Relaxed point defects in In8SbAs7 (F-43m)

Each is one defect in a periodic cell, named by the atoms that it adds and removes. Nearby atoms may have rearranged, and its site needn't be the most stable one. Unless it was free, the lattice is the bulk crystal's, which may come from another functional.

One interstitial B atom (As56BIn64Sb8, charge +1), loosely relaxed in r2SCAN+rVV10:
129
Lattice="-12.2778 0 12.2778 0 12.2778 12.2778 -12.2778 12.2778 0" pbc="T T T"
As -3.07 0 3.068
As -6.129 3.065 3.071
As -0.008 3.06 3.071
As -3.069 6.126 3.072
As -12.269 9.205 3.068
As -9.211 12.268 3.068
In -4.607 4.603 4.607
In -7.673 7.665 4.615
In -10.746 10.743 4.603
In -13.811 13.802 4.607
As -3.071 3.064 6.129
As -6.137 6.136 6.137
As -15.351 9.203 6.148
As -9.214 9.204 6.132
As -12.281 12.266 6.133
Sb -12.267 18.405 6.145
As -9.212 15.346 6.151
In -7.669 4.608 7.668
In -10.688 7.713 7.722
In -4.615 7.666 7.673
In -13.805 10.733 7.662
In -7.726 10.673 7.725
In -10.746 13.796 7.655
In -16.84 13.868 7.712
In -13.876 16.83 7.717
As -12.272 3.063 9.214
As -15.355 6.146 9.215
As -9.211 6.126 9.211
As -18.41 9.209 9.212
As -12.288 9.202 9.216
As -6.133 9.205 9.214
As -0.003 9.204 9.208
As -15.362 12.257 9.182
As -9.215 12.276 9.212
As -3.07 12.269 9.213
As -18.414 15.338 9.216
As -6.152 15.349 9.211
As -12.25 15.367 9.175
As -15.347 18.408 9.217
In -13.853 13.864 10.588
In -10.748 4.601 10.748
In -7.721 7.713 10.689
In -16.884 10.749 10.745
In -10.699 10.691 10.698
In -4.608 10.747 10.749
In -19.963 13.81 10.737
In -7.661 13.801 10.741
In -16.784 16.779 10.72
In -10.742 16.891 10.739
In -13.815 19.956 10.735
In -13.804 7.647 10.75
As -9.178 15.369 12.249
As -9.214 3.063 12.273
As -12.283 6.119 12.284
As -15.378 9.17 12.257
As -9.215 9.203 12.286
As -3.07 9.208 12.269
As -18.454 12.252 12.259
Sb -12.345 12.338 12.345
As -6.138 12.276 12.278
As -3.071 15.338 12.285
Sb -18.401 18.387 12.279
As -12.258 18.446 12.255
Sb -6.143 18.407 12.271
As -9.208 21.482 12.279
Sb -12.28 24.548 12.281
As -15.251 15.25 12.384
In -13.816 4.593 13.816
In -10.748 7.649 13.805
In -19.962 10.728 13.819
In -7.662 10.737 13.802
In -17.038 13.84 13.798
In -4.607 13.804 13.811
In -13.811 16.993 13.805
In -10.734 19.954 13.812
In -16.845 7.702 13.876
In -13.862 10.56 13.863
B -13.877 13.744 13.892
In -22.971 13.861 13.867
In -10.585 13.863 13.853
In -20.031 16.835 13.865
In -7.717 16.83 13.876
In -16.841 20.017 13.856
In -13.868 22.96 13.869
As -15.215 12.456 15.208
As -12.395 15.244 15.243
As -6.15 9.205 15.347
As -9.218 18.407 15.349
As -9.214 6.146 15.354
As -18.411 9.214 15.35
As -12.256 9.17 15.379
As -9.181 12.258 15.363
As -18.459 15.375 15.385
As -15.362 18.443 15.362
In -13.873 7.702 16.849
In -16.773 10.719 16.771
In -7.711 13.868 16.841
In -22.969 16.815 16.824
In -10.722 16.778 16.781
In -13.855 20.015 16.842
In -16.822 22.959 16.82
In -10.745 10.749 16.885
In -20.024 13.848 16.851
In -16.886 16.897 16.885
In -19.951 19.947 16.888
In -13.805 13.835 17.04
As -15.349 9.214 18.411
As -9.211 9.209 18.409
Sb -18.393 12.256 18.396
As -9.218 15.338 18.413
As -18.419 18.419 18.418
Sb -12.277 18.387 18.402
Sb -18.416 24.536 18.417
As -12.261 12.252 18.454
As -15.386 15.376 18.459
In -19.95 16.887 19.948
In -13.82 10.729 19.964
In -10.737 13.811 19.963
In -16.85 13.85 20.027
In -13.864 16.836 20.033
In -16.889 19.947 19.951
In -22.965 20.007 20.004
In -20.009 22.959 20.01
As -9.21 12.275 21.488
As -21.484 18.416 21.484
In -13.867 13.86 22.972
In -16.825 16.817 22.97
In -20.003 20.006 22.967
In -22.971 22.964 22.97

One interstitial P atom (As28In32PSb4, charge -3), relaxed in r2SCAN+rVV10:
65
Lattice="0 12.2778 0 -12.2778 0 0 0 0 12.2778" pbc="T T T"
As -6.103 0.028 0.032
Sb -0.031 0.006 0.029
Sb -6.144 6.104 0.031
As -0.063 6.072 0.061
In -10.765 7.65 1.512
In -7.671 10.743 1.503
In -10.6 1.566 1.587
In -4.513 1.612 1.582
In -1.645 4.507 1.62
In -7.875 4.557 1.584
In -4.574 7.813 1.573
In -1.58 10.56 1.578
As -6.338 3.11 3.026
As -3.041 12.058 3.044
P -3.089 3.029 3.098
As -12.073 3.069 3.064
As -9.225 6.219 3.086
As -3.065 6.358 3.063
As -12.189 9.209 3.075
As -6.208 9.211 3.067
As -9.187 12.216 3.07
In -7.772 1.601 4.529
In -1.595 1.607 4.536
In -4.507 4.544 4.524
In -4.543 10.606 4.535
In -10.603 4.55 4.565
In -7.651 7.662 4.627
In -1.564 7.82 4.556
In -10.733 10.764 4.626
Sb -6.097 0.028 6.102
As -0.027 0.028 6.108
As -6.101 6.098 6.105
Sb -0.031 6.104 6.13
As -9.203 9.205 6.147
As -9.189 3.062 6.188
As -3.066 9.21 6.192
As -3.038 3.095 6.362
In -10.734 1.511 7.647
In -4.623 7.669 7.648
In -7.674 4.628 7.664
In -10.709 7.706 7.706
In -7.697 10.719 7.697
In -1.51 10.741 7.663
In -4.543 1.594 7.802
In -1.58 4.564 7.865
As -12.189 3.06 9.207
As -6.208 3.065 9.196
As -9.218 6.139 9.215
As -3.085 6.22 9.221
As -6.141 9.209 9.202
As 0.001 9.197 9.215
As -3.065 12.212 9.198
As -9.204 12.268 9.208
In -1.567 1.573 10.588
In -4.579 4.562 10.594
In -7.653 1.511 10.75
In -7.705 7.709 10.7
In -10.71 10.706 10.705
In -4.622 10.759 10.743
In -10.762 4.62 10.767
In -1.515 7.653 10.767
As -3.069 3.07 12.045
As -9.221 3.05 12.202
As -3.083 9.198 12.202
As -9.217 9.196 12.269

One interstitial P atom (As28In32PSb4, charge -1), loosely relaxed in r2SCAN+rVV10:
65
Lattice="0 12.2778 0 -12.2778 0 0 0 0 12.2778" pbc="T T T"
As -3.01 3.007 0.017
As -3.141 9.157 0.013
As -6.136 12.248 0.008
Sb -6.263 5.993 0.164
In -1.528 4.631 1.524
In -10.913 7.835 1.533
In -7.676 10.702 1.512
In -4.558 1.412 1.559
In -10.779 1.545 1.591
In -8.271 4.605 1.579
In -4.59 7.65 1.63
In -1.706 10.693 1.584
As -5.247 3.706 2.474
As -9.206 12.263 3.016
As -0.007 3.089 3.093
As -2.873 6.308 3.098
As -9.488 6.351 3.115
As -6.152 9.194 3.087
As -0.005 9.413 3.087
As -3.063 12.248 3.154
P -7.183 3.853 3.687
In -7.869 1.631 4.535
In -1.471 1.505 4.638
In -10.717 4.564 4.639
In -7.653 7.583 4.577
In -1.478 7.9 4.595
In -4.561 10.649 4.604
In -4.222 4.633 4.663
In -10.658 10.782 4.651
Sb -6.17 0.07 6.074
As -6.07 6.041 6.073
As -9.157 9.177 6.132
Sb -0.05 6.173 6.202
As -3.1 9.191 6.222
As -12.252 12.243 6.186
As -9.336 3.014 6.265
As -2.946 3.012 6.256
In -7.68 4.582 7.623
In -4.582 1.591 7.744
In -4.69 7.622 7.688
In -10.681 7.751 7.74
In -7.728 10.724 7.706
In -1.556 10.747 7.696
In -10.829 1.523 7.774
In -1.622 4.609 7.837
As -9.216 0 9.227
As -3.089 0 9.22
As -6.147 3.091 9.229
As -0.021 3.116 9.247
As -9.165 6.156 9.185
As -6.155 9.227 9.207
As -0.018 9.212 9.228
As -3.16 6.155 9.296
In -7.646 1.52 10.742
In -1.576 1.597 10.671
In -10.75 4.664 10.696
In -7.662 7.68 10.734
In -10.678 10.677 10.703
In -4.611 10.724 10.742
In -4.569 4.514 10.809
In -1.558 7.675 10.757
As -9.355 2.979 12.172
As -12.277 6.169 12.27
As -9.214 9.179 12.274
Sb -0.064 12.222 12.266

One interstitial P atom (As28In32PSb4, charge -2, atomic moments summing to 0.6 μB), relaxed in r2SCAN+rVV10:
65
Lattice="0 12.2778 0 -12.2778 0 0 0 0 12.2778" pbc="T T T"
As -6.122 0.01 0.019
Sb -6.122 6.126 0.009
As -0.059 6.083 0.048
Sb -0.03 12.269 0.021
In -4.473 1.56 1.492
In -1.704 4.55 1.549
In -10.747 7.629 1.513
In -7.694 10.755 1.512
In -10.673 1.571 1.605
In -7.779 4.562 1.587
In -4.594 7.832 1.583
In -1.548 10.549 1.59
As -6.197 3.107 3.026
As -3.027 12.08 3.033
P -3.123 3.041 3.074
As -12.227 3.067 3.057
As -9.221 6.158 3.081
As -3.082 6.354 3.061
As -12.168 9.189 3.084
As -6.223 9.228 3.077
As -9.188 12.267 3.075
In -7.705 1.613 4.522
In -10.68 4.534 4.547
In -4.539 10.622 4.534
In -1.614 1.547 4.611
In -4.486 4.606 4.608
In -7.678 7.657 4.622
In -1.561 7.808 4.557
In -10.713 10.769 4.622
Sb -6.087 0.025 6.115
As -0.013 0.005 6.13
As -9.195 3.064 6.132
As -6.124 6.12 6.126
Sb -0.032 6.112 6.143
As -9.201 9.208 6.153
As -3.063 9.212 6.176
As -3.04 3.089 6.365
In -10.71 1.515 7.636
In -7.702 4.622 7.649
In -4.619 7.684 7.648
In -10.702 7.709 7.715
In -7.692 10.715 7.703
In -1.514 10.726 7.671
In -4.55 1.588 7.823
In -1.555 4.555 7.873
As -12.162 3.054 9.214
As -6.237 3.064 9.189
As -9.218 6.136 9.22
As -3.076 6.217 9.203
As -12.276 9.194 9.217
As -6.136 9.21 9.206
As -3.061 12.208 9.202
As -9.2 12.27 9.207
In -1.549 1.561 10.579
In -4.598 4.575 10.557
In -7.712 7.718 10.695
In -10.701 10.701 10.698
In -4.617 10.75 10.748
In -7.681 1.517 10.768
In -10.741 4.616 10.787
In -1.52 7.658 10.765
As -3.078 3.075 11.998
As -3.076 9.201 12.224
As -9.219 3.056 12.271
As -9.219 9.195 12.272

One interstitial P atom (As28In32PSb4, atomic moments summing to 0.5 μB), loosely relaxed in r2SCAN+rVV10:
65
Lattice="0 12.2778 0 -12.2778 0 0 0 0 12.2778" pbc="T T T"
As -9.187 3.08 0.015
As -3.048 3.053 0.015
As -9.204 9.215 0.019
In -4.594 1.456 1.467
In -1.492 4.586 1.527
In -10.783 7.67 1.487
In -10.662 1.583 1.586
In -7.68 4.553 1.602
In -4.536 7.713 1.583
In -7.67 10.746 1.552
In -1.579 10.694 1.57
As -6.06 2.997 2.978
As -9.237 6.174 3.009
As -2.988 6.158 3.036
As -12.251 9.238 3.042
As -9.193 0.01 3.086
As -12.243 3.069 3.075
As -6.113 9.205 3.08
As -3.053 12.273 3.058
In -7.692 1.631 4.53
In -4.342 4.452 4.497
In -10.633 4.553 4.548
In -1.533 7.757 4.534
In -1.495 1.514 4.58
In -7.783 7.788 4.558
In -4.52 10.691 4.562
In -10.783 10.8 4.599
As -6.656 5.252 5.239
Sb -6.127 0.011 6.124
As -0.023 0 6.142
Sb -12.233 6.153 6.12
As -3.025 9.211 6.14
As -9.271 9.297 6.134
As -9.216 3.041 6.182
As -2.955 3.023 6.178
P -6.677 6.895 6.897
In -10.746 1.491 7.669
In -4.534 1.587 7.714
In -1.478 4.543 7.74
In -10.667 7.741 7.733
In -7.688 10.684 7.73
In -1.52 10.754 7.69
In -7.753 4.592 7.818
In -4.473 7.71 7.758
As -12.229 3.037 9.236
As -6.109 3.076 9.217
As -3.002 6.102 9.217
As -12.269 9.217 9.215
As -6.09 9.256 9.249
As -9.187 12.274 9.203
As -3.071 12.271 9.217
As -9.292 6.142 9.313
In -7.679 1.545 10.739
In -1.586 1.587 10.681
In -4.514 4.552 10.708
In -1.531 7.692 10.738
In -7.718 7.766 10.679
In -10.665 10.695 10.692
In -10.781 4.589 10.815
In -4.61 10.775 10.78
Sb -12.262 0.009 12.27
As -0.041 6.149 12.271
Sb -6.131 6.15 12.257
As -3.07 9.214 12.274
As -6.168 12.266 12.264

One interstitial P atom (As56In64PSb8, charge +1), relaxed in r2SCAN+rVV10:
129
Lattice="-12.2778 0 12.2778 0 12.2778 12.2778 -12.2778 12.2778 0" pbc="T T T"
As -9.211 9.213 0.008
As -9.193 6.166 3.047
As -3.085 6.115 3.085
As -12.291 9.21 3.092
As -6.155 9.197 3.09
As -9.227 12.259 3.087
As -12.3 15.329 3.084
In -4.621 4.595 4.62
In -7.674 7.666 4.634
In -10.759 10.739 4.624
In -13.822 13.792 4.621
As -3.087 3.053 6.141
As -9.228 9.192 6.147
Sb -6.142 12.252 6.144
Sb -12.275 18.406 6.142
As -6.155 6.119 6.155
As -3.09 9.197 6.155
As -12.298 12.258 6.153
As -9.221 15.344 6.156
In -10.755 13.799 7.648
In -7.685 4.595 7.687
In -10.702 7.696 7.728
In -4.634 7.666 7.674
In -13.817 10.71 7.668
In -7.729 10.664 7.73
In -16.866 13.867 7.717
In -13.878 16.825 7.707
As -9.219 0.007 9.22
As -15.351 6.133 9.217
As -9.222 6.116 9.224
As -3.048 6.166 9.193
As -12.296 9.186 9.22
As -6.149 9.192 9.229
As -0.008 9.214 9.21
As -15.451 12.174 9.163
As -9.19 12.3 9.189
As -3.087 12.259 9.226
As -18.425 15.332 9.232
As -12.301 15.319 9.179
As -6.156 15.344 9.221
As -9.3 18.322 9.3
In -13.914 13.761 10.513
In -10.619 10.652 10.619
In -16.798 16.856 10.648
In -7.725 7.694 10.706
In -13.823 19.994 10.743
In -10.761 4.589 10.761
In -13.819 7.645 10.767
In -16.943 10.684 10.789
In -4.624 10.74 10.758
In -19.961 13.796 10.768
In -7.649 13.799 10.754
In -10.867 16.771 10.865
As -12.293 6.114 12.293
As -15.367 9.173 12.289
As -9.22 9.187 12.296
As -3.092 9.211 12.29
Sb -12.284 12.2 12.283
As -18.446 12.252 12.299
As -6.154 12.259 12.297
As -21.502 15.331 12.286
As -9.181 15.32 12.299
As -3.083 15.329 12.299
Sb -18.409 18.373 12.297
Sb -6.14 18.404 12.277
As -12.287 18.494 12.288
Sb -12.293 24.544 12.293
As -15.378 15.308 12.363
P -13.146 14.588 13.14
In -13.827 4.588 13.827
In -10.766 7.646 13.82
In -19.966 10.729 13.837
In -7.668 10.711 13.817
In -4.621 13.793 13.822
In -10.743 19.995 13.823
In -16.85 7.706 13.89
In -13.891 10.637 13.891
In -16.944 13.767 13.857
In -10.515 13.764 13.916
In -22.982 13.852 13.882
In -20.025 16.804 13.883
In -7.709 16.824 13.877
In -13.878 17.165 13.882
In -16.874 20.03 13.87
In -13.884 22.963 13.884
As -15.343 12.273 15.345
As -9.217 6.132 15.352
As -12.289 9.174 15.367
As -9.164 12.176 15.45
As -18.449 15.324 15.378
As -12.361 15.314 15.375
As -6.142 15.331 15.364
As -18.451 21.47 15.38
As -15.365 24.551 15.364
As -15.461 18.483 15.462
In -16.824 10.681 16.824
In -22.978 16.81 16.829
In -10.646 16.858 16.802
In -16.837 22.955 16.837
In -13.889 7.706 16.851
In -10.788 10.685 16.943
In -20.03 13.842 16.859
In -13.853 13.772 16.943
In -7.716 13.866 16.868
In -16.948 16.838 16.949
In -19.974 19.923 16.916
In -13.869 20.029 16.877
As -12.297 12.254 18.445
As -15.376 15.325 18.448
As -9.23 15.332 18.427
Sb -12.293 18.375 18.413
Sb -18.438 24.518 18.439
As -18.463 18.394 18.463
As -21.509 21.441 18.459
As -15.38 21.47 18.451
In -13.836 10.731 19.964
In -16.857 13.844 20.03
In -10.767 13.796 19.962
In -13.881 16.806 20.026
In -20.004 16.88 20.005
In -16.916 19.924 19.975
In -20.033 22.942 20.034
In -22.976 19.951 20.064
As -12.286 15.331 21.502
As -18.46 21.44 21.51
In -13.881 13.852 22.982
In -16.828 16.81 22.978
In -20.062 19.949 22.979
In -22.979 22.968 22.979
